Relaxed point defects in CaO2Li2 (P-3m1)

Each is one defect in a periodic cell, named by the atoms that it adds and removes. Nearby atoms may have rearranged, and its site needn't be the most stable one. Unless it was free, the lattice is the bulk crystal's, which may come from another functional.

One O vacancy (Ca18Li36O35, charge +2), relaxed in r2SCAN:
89
Lattice="9.9891 0 0 4.9945 8.6508 0 0 0 10.8514" pbc="T T T"
O 3.305 1.92 1.383
O 6.686 1.921 1.384
O 4.994 4.805 1.379
O 8.339 4.784 1.385
O 11.64 4.785 1.384
O 6.647 7.712 1.384
O 9.988 7.688 1.376
O 13.331 7.712 1.384
Li 4.995 0.946 2.075
Li 3.341 3.851 2.076
Li 6.649 3.851 2.076
Li 4.995 6.716 2.076
Li 8.339 6.735 2.075
Li 11.641 6.736 2.076
Li 2.075 0.724 2.203
Li 7.915 0.725 2.204
Li 9.989 4.318 2.204
Li 9.989 7.689 3.34
Li 3.381 2.012 3.378
Li 6.605 2.013 3.378
Li 4.994 4.805 3.358
Li 8.218 4.805 3.379
Li 11.759 4.804 3.378
Li 6.608 7.596 3.379
Li 13.37 7.598 3.379
Li 9.989 1.922 3.523
O 1.647 0.972 3.994
O 4.995 0.979 4.008
O 8.344 0.971 3.994
O 9.99 3.823 3.995
O 3.345 3.852 4.032
O 6.645 3.852 4.032
O 4.994 6.711 4.032
O 8.309 6.718 4.008
O 11.669 6.719 4.008
Ca 3.326 0.002 5.406
Ca 6.664 0.002 5.405
Ca 8.312 2.889 5.449
Ca 9.989 5.762 5.405
Ca 4.995 8.637 5.45
Ca 1.677 2.889 5.45
Ca 4.995 2.89 5.455
Ca 3.335 5.763 5.455
Ca 6.654 5.763 5.455
O 3.325 1.916 6.818
O 6.665 1.916 6.818
O 9.99 1.923 6.815
O 4.994 4.805 6.835
O 8.333 4.805 6.818
O 11.645 4.805 6.819
O 6.663 7.696 6.818
O 9.99 7.689 6.789
O 13.315 7.696 6.818
Li 4.996 0.94 7.469
Li 1.66 0.964 7.509
Li 8.331 0.964 7.509
Li 3.332 3.846 7.502
Li 6.657 3.846 7.5
Li 9.989 3.841 7.51
Li 4.995 6.725 7.502
Li 8.345 6.74 7.47
Li 11.635 6.739 7.47
Li 3.37 1.909 8.727
Li 6.62 1.909 8.727
Li 8.312 4.847 8.727
Li 11.665 4.847 8.727
Li 6.69 7.658 8.727
Li 9.989 7.689 8.724
Li 13.288 7.658 8.727
Li 9.989 1.923 8.76
Li 4.993 4.804 8.756
O 4.995 0.965 9.433
O 3.341 3.851 9.448
O 6.649 3.852 9.446
O 4.995 6.716 9.448
O 8.321 6.726 9.434
O 11.658 6.727 9.435
O 1.633 0.979 9.498
O 8.356 0.979 9.496
O 9.989 3.806 9.5
Ca 1.773 2.945 10.747
Ca 4.994 8.529 10.748
Ca 4.998 2.882 10.848
Ca 8.218 2.944 10.75
Ca 3.329 5.768 10.849
Ca 6.662 5.766 10.849
Ca 9.988 5.783 10.79
Ca 8.339 8.642 10.791
Ca 11.64 8.643 10.793

One O vacancy (Ca18Li36O35, charge +1, atomic moments summing to 0.3 μB), relaxed in r2SCAN:
89
Lattice="9.9891 0 0 4.9945 8.6508 0 0 0 10.8514" pbc="T T T"
O 3.325 1.919 1.39
O 6.665 1.919 1.39
O 4.995 4.806 1.383
O 8.329 4.803 1.389
O 11.649 4.803 1.389
O 6.659 7.694 1.389
O 9.989 7.689 1.386
O 13.319 7.694 1.39
Li 1.903 0.823 2.147
Li 8.087 0.823 2.149
Li 4.995 0.95 2.08
Li 3.336 3.848 2.077
Li 6.654 3.848 2.077
Li 9.989 4.12 2.146
Li 4.995 6.722 2.078
Li 8.335 6.734 2.079
Li 11.644 6.734 2.08
Li 4.994 4.805 3.348
Li 9.988 7.689 3.343
Li 9.989 1.921 3.409
Li 3.366 1.975 3.364
Li 6.621 1.975 3.364
Li 8.259 4.811 3.364
Li 11.718 4.81 3.364
Li 6.632 7.629 3.365
Li 13.345 7.629 3.365
O 1.659 0.964 4.014
O 4.995 0.973 4.023
O 8.331 0.964 4.015
O 3.339 3.85 4.03
O 6.65 3.849 4.03
O 9.989 3.838 4.013
O 4.995 6.718 4.031
O 8.314 6.722 4.023
O 11.663 6.722 4.023
Ca 3.327 0.001 5.413
Ca 6.662 0.001 5.413
Ca 1.669 2.885 5.433
Ca 4.995 2.888 5.445
Ca 8.32 2.886 5.432
Ca 3.334 5.764 5.445
Ca 6.654 5.764 5.445
Ca 9.989 5.764 5.413
Ca 4.995 8.645 5.432
O 3.327 1.92 6.816
O 6.662 1.92 6.816
O 9.989 1.922 6.812
O 4.995 4.806 6.828
O 8.328 4.805 6.816
O 11.65 4.805 6.816
O 6.66 7.692 6.816
O 9.989 7.689 6.803
O 13.318 7.693 6.816
Li 4.996 0.948 7.484
Li 1.662 0.963 7.503
Li 8.328 0.963 7.503
Li 3.329 3.844 7.505
Li 6.662 3.843 7.506
Li 9.989 3.841 7.503
Li 4.995 6.731 7.505
Li 8.337 6.735 7.485
Li 11.643 6.736 7.484
Li 3.353 1.911 8.741
Li 6.637 1.911 8.742
Li 8.321 4.83 8.742
Li 11.656 4.831 8.741
Li 6.68 7.673 8.742
Li 9.989 7.689 8.743
Li 13.298 7.674 8.742
Li 9.989 1.921 8.758
Li 4.996 4.806 8.759
O 4.995 0.962 9.44
O 8.324 6.727 9.44
O 11.655 6.727 9.44
O 1.652 0.967 9.467
O 8.338 0.969 9.466
O 3.334 3.847 9.452
O 6.656 3.846 9.453
O 9.989 3.829 9.467
O 4.994 6.724 9.452
Ca 1.729 2.92 10.788
Ca 4.995 2.883 10.846
Ca 8.262 2.92 10.791
Ca 3.33 5.767 10.846
Ca 6.661 5.767 10.847
Ca 9.989 5.779 10.816
Ca 4.995 8.578 10.791
Ca 8.335 8.644 10.816
Ca 11.645 8.645 10.817

One Li vacancy (Ca18Li35O36, charge -1), relaxed in r2SCAN:
89
Lattice="9.9891 0 0 4.9945 8.6508 0 0 0 10.8514" pbc="T T T"
Ca 3.307 0.013 0.038
Ca 6.684 0.014 0.036
Ca 9.99 5.74 0.036
O 9.989 1.923 1.27
O 3.335 1.942 1.393
O 6.658 1.942 1.392
O 4.995 4.806 1.388
O 8.305 4.797 1.393
O 11.676 4.799 1.392
O 6.643 7.675 1.392
O 9.99 7.689 1.402
O 13.336 7.676 1.393
Li 4.997 0.967 2.078
Li 3.32 3.838 2.094
Li 6.672 3.837 2.093
Li 4.996 6.742 2.094
Li 8.321 6.724 2.077
Li 11.66 6.726 2.078
Li 1.446 1.088 2.227
Li 8.538 1.084 2.224
Li 9.983 3.596 2.227
Li 3.347 1.864 3.333
Li 6.643 1.865 3.333
Li 4.995 4.805 3.329
Li 8.365 4.847 3.335
Li 11.613 4.846 3.332
Li 6.719 7.703 3.332
Li 9.988 7.688 3.35
Li 13.262 7.703 3.334
O 4.995 0.952 4.026
O 3.334 3.845 4.024
O 6.656 3.846 4.024
O 4.995 6.725 4.024
O 8.332 6.73 4.026
O 11.646 6.731 4.026
O 1.782 0.892 4.077
O 8.206 0.893 4.078
O 9.99 3.98 4.08
Ca 9.989 0.045 5.322
Ca 8.364 2.858 5.324
Ca 11.616 2.86 5.323
Ca 4.996 2.877 5.42
Ca 6.662 5.769 5.418
Ca 13.315 5.769 5.418
Ca 8.339 8.643 5.45
Ca 9.989 5.783 5.45
Ca 11.64 8.642 5.451
O 3.329 1.927 6.82
O 6.66 1.925 6.819
O 9.991 1.92 6.792
O 4.995 4.806 6.802
O 8.32 4.802 6.819
O 11.658 4.802 6.819
O 6.655 7.686 6.82
O 13.323 7.687 6.819
O 9.989 7.688 6.866
Li 1.654 0.968 7.477
Li 4.996 0.964 7.525
Li 8.339 0.969 7.477
Li 3.306 3.83 7.486
Li 6.686 3.828 7.485
Li 9.99 3.829 7.477
Li 8.323 6.726 7.525
Li 11.658 6.727 7.525
Li 4.995 6.759 7.485
Li 4.995 4.805 8.74
Li 3.323 1.913 8.763
Li 6.666 1.912 8.762
Li 9.99 1.922 8.756
Li 8.334 4.804 8.762
Li 11.645 4.803 8.762
Li 6.664 7.698 8.763
Li 9.989 7.688 8.808
Li 13.315 7.698 8.762
O 1.67 0.959 9.438
O 8.322 0.958 9.437
O 3.331 3.845 9.444
O 6.661 3.844 9.443
O 9.99 3.849 9.438
O 4.996 6.728 9.443
O 4.995 0.96 9.476
O 8.325 6.729 9.476
O 11.655 6.728 9.476
Ca 1.667 2.884 10.843
Ca 4.996 2.888 10.849
Ca 8.323 2.882 10.842
Ca 3.336 5.765 10.848
Ca 6.655 5.763 10.849
Ca 4.994 8.649 10.842

One Ca vacancy (Ca17Li36O36, charge -2), loosely relaxed in r2SCAN:
89
Lattice="9.9891 0 0 4.9945 8.6508 0 0 0 10.8514" pbc="T T T"
Ca 9.99 5.764 0.002
O 3.334 1.923 1.363
O 6.651 1.924 1.363
O 4.997 4.798 1.362
O 8.329 4.812 1.397
O 11.644 4.808 1.397
O 9.988 7.681 1.397
O 9.991 2.037 1.47
O 6.76 7.631 1.473
O 13.216 7.633 1.473
Li 8.534 0.841 1.947
Li 4.993 6.982 1.944
Li 1.462 0.843 1.952
Li 4.994 0.944 2.049
Li 3.317 3.853 2.046
Li 6.673 3.851 2.049
Li 9.987 3.857 2.071
Li 8.336 6.723 2.074
Li 11.643 6.721 2.071
Li 3.239 1.869 3.263
Li 6.75 1.867 3.261
Li 9.988 1.969 3.347
Li 8.338 4.814 3.338
Li 11.638 4.812 3.338
Li 4.995 4.916 3.26
Li 9.988 7.672 3.339
Li 13.275 7.665 3.35
Li 6.699 7.664 3.351
O 4.994 0.934 4.006
O 1.654 0.956 4.037
O 8.334 0.956 4.037
O 3.306 3.857 4.002
O 6.685 3.859 4.005
O 4.994 6.741 4.037
O 9.989 3.867 4.063
O 8.344 6.717 4.068
O 11.632 6.715 4.064
Ca 4.994 2.889 5.337
Ca 3.333 0.003 5.422
Ca 8.324 2.889 5.419
Ca 11.655 2.893 5.421
Ca 6.656 5.76 5.42
Ca 13.312 5.761 5.421
Ca 11.651 8.645 5.421
Ca 14.982 8.649 5.418
Ca 9.996 5.761 5.5
O 3.351 1.935 6.775
O 6.638 1.933 6.774
O 9.988 1.907 6.805
O 4.994 4.783 6.776
O 8.3 4.794 6.836
O 11.675 4.793 6.838
O 6.647 7.696 6.806
O 9.987 7.713 6.836
O 13.331 7.696 6.807
Li 1.708 0.987 7.494
Li 4.995 0.977 7.501
Li 8.283 0.987 7.494
Li 3.344 3.838 7.5
Li 6.646 3.836 7.502
Li 4.995 6.68 7.495
Li 9.988 3.736 7.58
Li 8.23 6.783 7.584
Li 11.745 6.779 7.578
Li 3.34 1.929 8.769
Li 6.648 1.926 8.768
Li 4.996 4.793 8.77
Li 8.309 4.798 8.792
Li 11.667 4.795 8.793
Li 9.989 7.705 8.792
Li 9.99 1.676 8.897
Li 6.444 7.813 8.896
Li 13.52 7.807 8.893
O 1.766 1.019 9.371
O 4.994 0.967 9.443
O 8.226 1.02 9.371
O 3.337 3.843 9.441
O 6.654 3.838 9.442
O 4.992 6.614 9.372
O 9.987 3.85 9.48
O 8.332 6.724 9.483
O 11.649 6.724 9.479
Ca 3.259 0.001 10.843
Ca 6.732 0.004 10.845
Ca 1.637 2.825 10.844
Ca 8.353 2.821 10.85
Ca 4.992 2.885 10.836
Ca 3.367 5.823 10.849
Ca 6.62 5.824 10.841

One Ca vacancy (Ca17Li36O36, charge -1, atomic moments summing to 0.9 μB), loosely relaxed in r2SCAN:
89
Lattice="9.9891 0 0 4.9945 8.6508 0 0 0 10.8514" pbc="T T T"
Ca 9.98 5.762 0.004
O 3.334 1.926 1.365
O 6.66 1.922 1.367
O 4.995 4.805 1.368
O 8.331 4.81 1.401
O 11.651 4.809 1.399
O 9.99 7.686 1.399
O 9.991 2.041 1.473
O 6.761 7.632 1.474
O 13.213 7.629 1.474
Li 1.459 0.84 1.967
Li 8.518 0.838 1.971
Li 4.987 6.959 1.972
Li 4.989 0.946 2.066
Li 3.316 3.846 2.067
Li 6.667 3.847 2.067
Li 9.978 3.859 2.09
Li 8.333 6.712 2.089
Li 11.631 6.715 2.092
Li 3.241 1.871 3.275
Li 6.746 1.87 3.276
Li 4.992 4.909 3.276
Li 9.99 1.969 3.36
Li 8.334 4.813 3.355
Li 11.641 4.811 3.353
Li 6.701 7.666 3.361
Li 9.987 7.676 3.353
Li 13.274 7.663 3.361
O 4.991 0.936 4.01
O 1.652 0.953 4.032
O 8.337 0.954 4.031
O 3.307 3.854 4.012
O 6.681 3.857 4.009
O 4.995 6.743 4.032
O 9.99 3.866 4.065
O 8.343 6.718 4.065
O 11.63 6.715 4.067
Ca 5.001 2.885 5.343
Ca 8.323 2.891 5.421
Ca 11.649 2.884 5.423
Ca 6.664 5.764 5.421
Ca 13.317 5.768 5.419
Ca 4.997 8.649 5.421
Ca 8.324 8.646 5.423
Ca 11.651 8.649 5.42
Ca 9.982 5.764 5.499
O 3.351 1.935 6.773
O 6.641 1.932 6.774
O 9.986 1.906 6.81
O 4.993 4.785 6.775
O 8.301 4.793 6.833
O 11.676 4.796 6.83
O 6.644 7.696 6.813
O 9.991 7.714 6.831
O 13.332 7.698 6.81
Li 1.708 0.987 7.481
Li 4.996 0.974 7.487
Li 8.282 0.984 7.483
Li 3.342 3.839 7.487
Li 6.648 3.837 7.486
Li 4.993 6.681 7.483
Li 9.99 3.742 7.563
Li 8.236 6.78 7.564
Li 11.742 6.779 7.565
Li 3.351 1.935 8.749
Li 6.651 1.938 8.751
Li 5.005 4.791 8.751
Li 8.315 4.801 8.775
Li 11.668 4.803 8.774
Li 9.994 7.704 8.774
Li 9.996 1.694 8.87
Li 6.463 7.813 8.873
Li 13.524 7.81 8.876
O 1.769 1.022 9.368
O 4.994 0.965 9.442
O 8.221 1.018 9.371
O 3.333 3.842 9.441
O 6.651 3.839 9.441
O 4.991 6.609 9.371
O 9.989 3.845 9.472
O 8.325 6.727 9.471
O 11.648 6.723 9.475
Ca 1.636 2.832 10.844
Ca 8.352 2.837 10.845
Ca 4.999 2.888 10.838
Ca 3.359 5.819 10.849
Ca 6.635 5.818 10.847
Ca 8.262 8.648 10.846
Ca 11.715 8.648 10.847

One interstitial O atom (Ca18Li36O37, charge -2), relaxed in r2SCAN:
91
Lattice="9.9891 0 0 4.9945 8.6508 0 0 0 10.8514" pbc="T T T"
Ca 0.002 0.002 0.278
O 9.997 2.164 1.268
O 6.865 7.566 1.269
O 13.11 7.574 1.271
O 3.349 1.937 1.382
O 6.642 1.93 1.383
O 4.996 4.788 1.383
O 8.326 4.806 1.392
O 11.654 4.808 1.391
O 9.989 7.688 1.392
Li 4.998 0.959 2.076
Li 3.328 3.847 2.076
Li 6.662 3.849 2.077
Li 9.994 3.885 2.065
Li 8.357 6.707 2.066
Li 11.62 6.711 2.066
Li 1.574 0.948 2.196
Li 8.374 0.884 2.189
Li 5.01 6.809 2.187
O 9.987 0 2.712
Li 9.947 1.845 3.227
Li 6.599 7.747 3.225
Li 13.399 7.7 3.236
Li 8.323 4.803 3.342
Li 11.659 4.804 3.342
Li 9.988 7.694 3.342
Li 3.365 1.938 3.35
Li 6.629 1.946 3.352
Li 4.992 4.768 3.353
O 4.997 0.963 4.026
O 3.33 3.843 4.027
O 6.658 3.846 4.026
O 9.987 3.864 4.035
O 8.343 6.719 4.035
O 11.639 6.718 4.036
O 1.876 1.077 4.149
O 8.118 1.087 4.149
O 4.987 6.487 4.151
Ca 0.002 0.002 5.14
Ca 3.341 0.001 5.437
Ca 6.654 0.001 5.433
Ca 1.669 2.889 5.431
Ca 4.995 2.883 5.426
Ca 8.318 2.894 5.439
Ca 3.324 5.757 5.439
Ca 6.662 5.761 5.43
Ca 9.99 5.767 5.432
O 3.347 1.932 6.847
O 6.642 1.932 6.847
O 9.989 1.915 6.81
O 4.995 4.787 6.847
O 8.327 4.811 6.835
O 11.649 4.806 6.835
O 6.653 7.693 6.81
O 9.991 7.685 6.835
O 13.326 7.693 6.812
Li 1.615 0.933 7.465
Li 8.378 0.931 7.465
Li 4.998 0.98 7.52
Li 3.345 3.834 7.52
Li 6.644 3.839 7.52
Li 9.992 3.816 7.51
Li 8.298 6.742 7.511
Li 11.679 6.747 7.511
Li 4.997 6.79 7.465
Li 3.304 1.905 8.762
Li 6.688 1.908 8.762
Li 9.989 1.864 8.807
Li 4.994 4.837 8.762
Li 8.34 4.812 8.753
Li 11.64 4.815 8.752
Li 6.61 7.72 8.807
Li 9.986 7.673 8.753
Li 13.37 7.719 8.806
O 4.995 0.967 9.438
O 3.336 3.845 9.437
O 6.658 3.842 9.438
O 9.991 3.865 9.426
O 8.342 6.72 9.426
O 11.637 6.718 9.425
O 1.659 0.958 9.461
O 8.333 0.957 9.462
O 4.995 6.738 9.462
Ca 3.338 0.001 10.842
Ca 1.673 2.894 10.834
Ca 4.997 2.884 10.838
Ca 8.323 2.889 10.842
Ca 3.326 5.762 10.839
Ca 6.666 5.759 10.834
Ca 9.989 5.767 10.844
Ca 11.643 8.65 10.833

One interstitial O atom (Ca18Li36O37, charge -1, atomic moments summing to 0.9 μB), relaxed in r2SCAN:
91
Lattice="9.9891 0 0 4.9945 8.6508 0 0 0 10.8514" pbc="T T T"
Ca 4.996 8.607 0.109
O 6.827 7.573 1.269
O 13.148 7.577 1.272
O 3.337 1.923 1.394
O 6.652 1.922 1.394
O 9.993 1.988 1.355
O 4.995 4.793 1.38
O 8.339 4.773 1.39
O 11.639 4.774 1.389
O 9.989 7.678 1.389
Li 4.997 0.955 2.082
Li 3.326 3.844 2.079
Li 6.662 3.846 2.08
Li 9.992 3.842 2.091
Li 8.355 6.702 2.055
Li 11.62 6.705 2.055
Li 5.004 6.794 2.082
Li 1.646 0.944 2.164
Li 8.338 0.917 2.162
O 0 -0.001 2.711
Li 9.976 1.857 3.338
Li 4.992 4.809 3.328
Li 8.321 4.805 3.34
Li 11.659 4.807 3.34
Li 6.645 7.731 3.257
Li 9.987 7.697 3.337
Li 13.336 7.707 3.258
Li 3.364 1.946 3.365
Li 6.63 1.949 3.364
O 4.995 0.974 4.03
O 3.345 3.877 4.03
O 6.645 3.878 4.03
O 9.988 3.859 4.04
O 8.333 6.729 4.026
O 11.647 6.728 4.026
O 1.836 1.075 4.148
O 4.991 6.662 4.065
O 8.156 1.079 4.151
Ca 9.989 0.045 5.309
Ca 3.343 0.013 5.438
Ca 6.647 0.013 5.435
Ca 1.68 2.907 5.439
Ca 4.995 2.893 5.428
Ca 8.309 2.909 5.443
Ca 6.663 5.787 5.421
Ca 9.99 5.778 5.422
Ca 13.313 5.785 5.426
O 3.347 1.942 6.848
O 6.643 1.941 6.848
O 9.989 1.928 6.82
O 4.995 4.814 6.823
O 8.321 4.824 6.827
O 11.655 4.822 6.827
O 6.643 7.705 6.808
O 9.989 7.688 6.829
O 13.335 7.705 6.809
Li 1.644 0.955 7.49
Li 4.997 0.98 7.519
Li 8.346 0.953 7.49
Li 3.339 3.843 7.516
Li 6.649 3.846 7.517
Li 9.991 3.829 7.512
Li 8.314 6.737 7.503
Li 11.663 6.74 7.504
Li 4.996 6.766 7.484
Li 3.32 1.911 8.768
Li 6.671 1.914 8.768
Li 9.988 1.886 8.788
Li 4.993 4.823 8.759
Li 8.334 4.806 8.755
Li 11.645 4.808 8.755
Li 6.639 7.697 8.781
Li 9.987 7.672 8.752
Li 13.34 7.696 8.781
O 4.995 0.963 9.442
O 3.329 3.829 9.444
O 6.662 3.826 9.445
O 9.989 3.837 9.448
O 8.341 6.71 9.423
O 11.637 6.71 9.424
O 1.65 0.946 9.462
O 8.341 0.946 9.463
O 4.995 6.723 9.451
Ca 1.671 2.866 10.846
Ca 4.994 2.873 10.849
Ca 6.676 5.741 10.828
Ca 13.304 5.744 10.831
Ca 9.988 5.758 10.843
Ca 8.337 8.638 10.837
Ca 11.64 8.638 10.833
Ca 8.321 2.864 10.85

One interstitial Ca atom (Ca19Li36O36, charge +2), loosely relaxed in r2SCAN:
91
Lattice="9.9891 0 0 4.9945 8.6508 0 0 0 10.8514" pbc="T T T"
O 6.658 7.391 1.308
O 9.986 7.675 1.343
O 13.32 7.675 1.343
O 3.344 1.943 1.422
O 6.661 1.889 1.36
O 9.978 1.939 1.422
O 11.652 4.737 1.411
O 4.981 4.762 1.355
O 8.337 4.762 1.355
Li 5.062 0.906 2.021
Li 8.264 0.907 2.021
Li 3.395 3.933 1.989
Li 9.922 3.929 1.99
Li 4.853 6.629 1.976
Li 8.467 6.627 1.976
Li 11.655 6.823 2.012
Li 6.66 3.812 2.052
Ca 1.668 0.662 2.179
Li 11.656 3.036 3.148
Li 6.66 6.819 3.142
Li 6.66 1.914 3.331
Li 4.989 4.755 3.337
Li 8.33 4.755 3.338
Li 11.648 5.061 3.307
Li 9.987 7.69 3.33
Li 13.319 7.69 3.329
Li 3.645 2.044 3.356
Li 9.681 2.04 3.361
O 5.007 0.956 3.998
O 8.313 0.954 3.998
O 3.256 3.845 3.957
O 6.661 3.847 4.015
O 10.066 3.844 3.957
O 4.997 6.686 3.968
O 8.322 6.685 3.968
O 11.654 6.778 3.99
O 1.661 1.241 4.196
Ca 0.025 0.004 5.395
Ca 3.301 0.007 5.395
Ca 6.66 0.001 5.407
Ca 9.986 5.776 5.404
Ca 13.322 5.777 5.402
Ca 5.005 2.874 5.459
Ca 8.315 2.871 5.46
Ca 6.658 5.738 5.49
Ca 11.653 2.919 5.656
O 3.353 1.914 6.841
O 6.66 1.913 6.792
O 9.965 1.912 6.843
O 4.984 4.791 6.795
O 8.335 4.791 6.795
O 11.654 4.862 6.831
O 6.659 7.675 6.794
O 9.976 7.681 6.767
O 13.33 7.68 6.768
Li 1.664 0.891 7.534
Li 4.985 0.928 7.479
Li 8.334 0.926 7.48
Li 6.66 3.801 7.501
Li 3.372 3.873 7.527
Li 9.948 3.874 7.528
Li 4.964 6.724 7.47
Li 8.355 6.725 7.469
Li 11.655 6.723 7.457
Li 3.351 1.919 8.738
Li 6.659 1.888 8.72
Li 9.966 1.919 8.739
Li 5.01 4.785 8.731
Li 8.308 4.785 8.731
Li 11.655 4.814 8.728
Li 6.659 7.588 8.721
Li 10.024 7.645 8.693
Li 13.285 7.645 8.695
O 4.996 0.925 9.415
O 8.323 0.924 9.416
O 3.329 3.822 9.438
O 6.66 3.78 9.406
O 9.992 3.821 9.438
O 4.981 6.674 9.398
O 8.338 6.676 9.398
O 11.654 6.708 9.415
O 1.666 0.913 9.483
Ca 8.384 8.561 10.688
Ca 14.925 8.56 10.689
Ca 5.002 2.845 10.81
Ca 8.321 2.844 10.811
Ca 1.666 2.886 10.76
Ca 3.319 5.736 10.779
Ca 6.66 5.657 10.771
Ca 10 5.736 10.778
Ca 11.655 8.633 10.778

One interstitial Ca atom (Ca19Li36O36, charge +1, atomic moments summing to 0.4 μB), loosely relaxed in r2SCAN:
91
Lattice="9.9891 0 0 4.9945 8.6508 0 0 0 10.8514" pbc="T T T"
O 6.743 7.388 1.263
O 13.248 7.631 1.303
O 9.988 7.675 1.344
O 6.664 1.888 1.358
O 3.349 1.962 1.405
O 10 2.021 1.385
O 4.991 4.772 1.353
O 8.334 4.763 1.357
O 11.655 4.75 1.413
Li 5.055 0.911 2.024
Li 8.299 0.874 2.038
Li 3.402 3.934 1.987
Li 9.925 3.933 1.985
Li 8.454 6.634 1.977
Li 4.85 6.675 2.002
Li 11.643 6.807 2.015
Li 6.665 3.813 2.053
Ca 1.645 0.648 2.204
Li 11.652 3.03 3.14
Li 6.621 6.867 3.156
Li 6.655 1.915 3.332
Li 9.668 2.001 3.335
Li 4.985 4.737 3.343
Li 8.323 4.755 3.337
Li 11.664 5.057 3.313
Li 9.981 7.693 3.325
Li 13.361 7.702 3.315
Li 3.612 2.026 3.368
O 5.007 0.957 3.997
O 8.242 0.997 4.036
O 3.253 3.847 3.95
O 6.665 3.832 4.014
O 10.063 3.838 3.957
O 4.979 6.542 4.03
O 8.314 6.674 3.972
O 11.644 6.777 3.995
O 1.773 1.304 4.198
Ca 5.035 8.644 5.295
Ca 3.309 0.007 5.388
Ca 6.659 0.001 5.406
Ca 3.329 5.767 5.41
Ca 9.981 5.773 5.401
Ca 5.001 2.869 5.455
Ca 8.311 2.864 5.458
Ca 6.647 5.721 5.487
Ca 11.657 2.93 5.657
O 3.355 1.919 6.848
O 6.653 1.918 6.807
O 9.972 1.912 6.83
O 4.985 4.777 6.819
O 8.332 4.787 6.803
O 11.643 4.859 6.838
O 6.657 7.676 6.78
O 9.971 7.68 6.771
O 13.332 7.682 6.766
Li 1.648 0.888 7.509
Li 4.984 0.937 7.482
Li 8.358 0.919 7.464
Li 6.657 3.797 7.51
Li 3.378 3.868 7.536
Li 9.944 3.866 7.525
Li 4.969 6.742 7.457
Li 8.342 6.725 7.464
Li 11.657 6.723 7.457
Li 3.338 1.911 8.741
Li 6.67 1.883 8.726
Li 9.976 1.909 8.74
Li 5.008 4.794 8.738
Li 8.314 4.787 8.732
Li 11.649 4.808 8.728
Li 6.654 7.608 8.723
Li 10.013 7.647 8.694
Li 13.297 7.653 8.701
O 4.991 0.925 9.416
O 8.338 0.921 9.42
O 3.331 3.824 9.436
O 6.666 3.781 9.411
O 9.992 3.828 9.431
O 4.984 6.691 9.401
O 8.343 6.682 9.388
O 11.647 6.705 9.403
O 1.659 0.912 9.467
Ca 4.948 8.566 10.746
Ca 8.371 8.565 10.709
Ca 5.006 2.847 10.81
Ca 8.324 2.846 10.815
Ca 1.669 2.881 10.777
Ca 6.663 5.664 10.772
Ca 10.002 5.742 10.781
Ca 13.303 5.743 10.78
Ca 11.651 8.626 10.778

O in place of one Li atom (Ca18Li35O37, charge +1, atomic moments summing to 1.7 μB), relaxed in r2SCAN:
90
Lattice="9.9891 0 0 4.9945 8.6508 0 0 0 10.8514" pbc="T T T"
Ca 3.311 0.013 0.028
Ca 5.002 2.887 0.01
Ca 9.993 5.746 0.027
Ca 3.336 5.774 0.01
O 9.986 1.92 1.261
O 3.332 1.936 1.406
O 6.682 1.927 1.403
O 5.01 4.815 1.398
O 8.326 4.796 1.402
O 11.667 4.802 1.406
O 6.652 7.696 1.403
O 9.993 7.692 1.4
O 13.334 7.707 1.403
Li 8.368 0.986 1.992
Li 4.994 0.927 2.062
Li 3.329 3.846 2.084
Li 6.692 3.884 2.07
Li 5.045 6.737 2.069
Li 8.341 6.739 2.071
Li 11.622 6.745 2.062
Li 1.519 1.027 2.179
Li 9.973 3.686 2.179
Li 3.382 1.913 3.326
Li 6.518 2.006 3.3
Li 4.993 4.805 3.333
Li 8.335 4.862 3.335
Li 11.672 4.856 3.326
Li 13.322 7.524 3.299
Li 6.711 7.67 3.336
Li 9.994 7.695 3.35
O 9.386 1.572 3.661
O 8.195 0.888 3.986
O 5.03 0.961 4.04
O 3.332 3.846 4.03
O 6.678 3.838 4.032
O 4.998 6.746 4.032
O 8.341 6.739 4.041
O 11.671 6.76 4.039
O 1.81 0.877 4.085
O 9.991 4.014 4.085
Ca 4.988 2.893 5.446
Ca 11.631 2.871 5.366
Ca 3.335 5.759 5.447
Ca 6.664 5.773 5.423
Ca 8.347 2.953 5.457
Ca 10.001 5.812 5.47
Ca 5.067 8.631 5.459
Ca 8.365 8.638 5.472
Ca 11.614 8.625 5.516
O 3.332 1.926 6.822
O 6.684 1.924 6.802
O 9.988 1.921 6.793
O 5.003 4.81 6.819
O 8.333 4.815 6.822
O 11.658 4.806 6.821
O 6.671 7.692 6.823
O 13.332 7.71 6.803
O 10.008 7.701 6.856
Li 1.683 0.994 7.514
Li 4.985 0.983 7.547
Li 8.347 0.975 7.507
Li 3.31 3.833 7.506
Li 10.026 3.847 7.513
Li 6.659 3.863 7.52
Li 5.01 6.717 7.52
Li 8.32 6.726 7.533
Li 11.666 6.708 7.547
Li 3.34 1.927 8.781
Li 6.666 1.924 8.762
Li 9.996 1.928 8.768
Li 4.986 4.799 8.769
Li 8.342 4.816 8.764
Li 11.663 4.811 8.781
Li 6.677 7.7 8.765
Li 9.984 7.687 8.803
Li 13.323 7.693 8.762
O 8.33 0.965 9.445
O 9.999 3.843 9.45
O 6.659 3.851 9.446
O 4.999 6.724 9.445
O 1.668 0.972 9.451
O 4.999 0.97 9.465
O 3.336 3.849 9.457
O 8.331 6.731 9.462
O 11.664 6.727 9.465
Ca 6.664 0.001 10.839
Ca 1.704 2.906 10.829
Ca 8.3 2.914 10.8
Ca 6.672 5.776 10.839
Ca 5.009 8.612 10.8
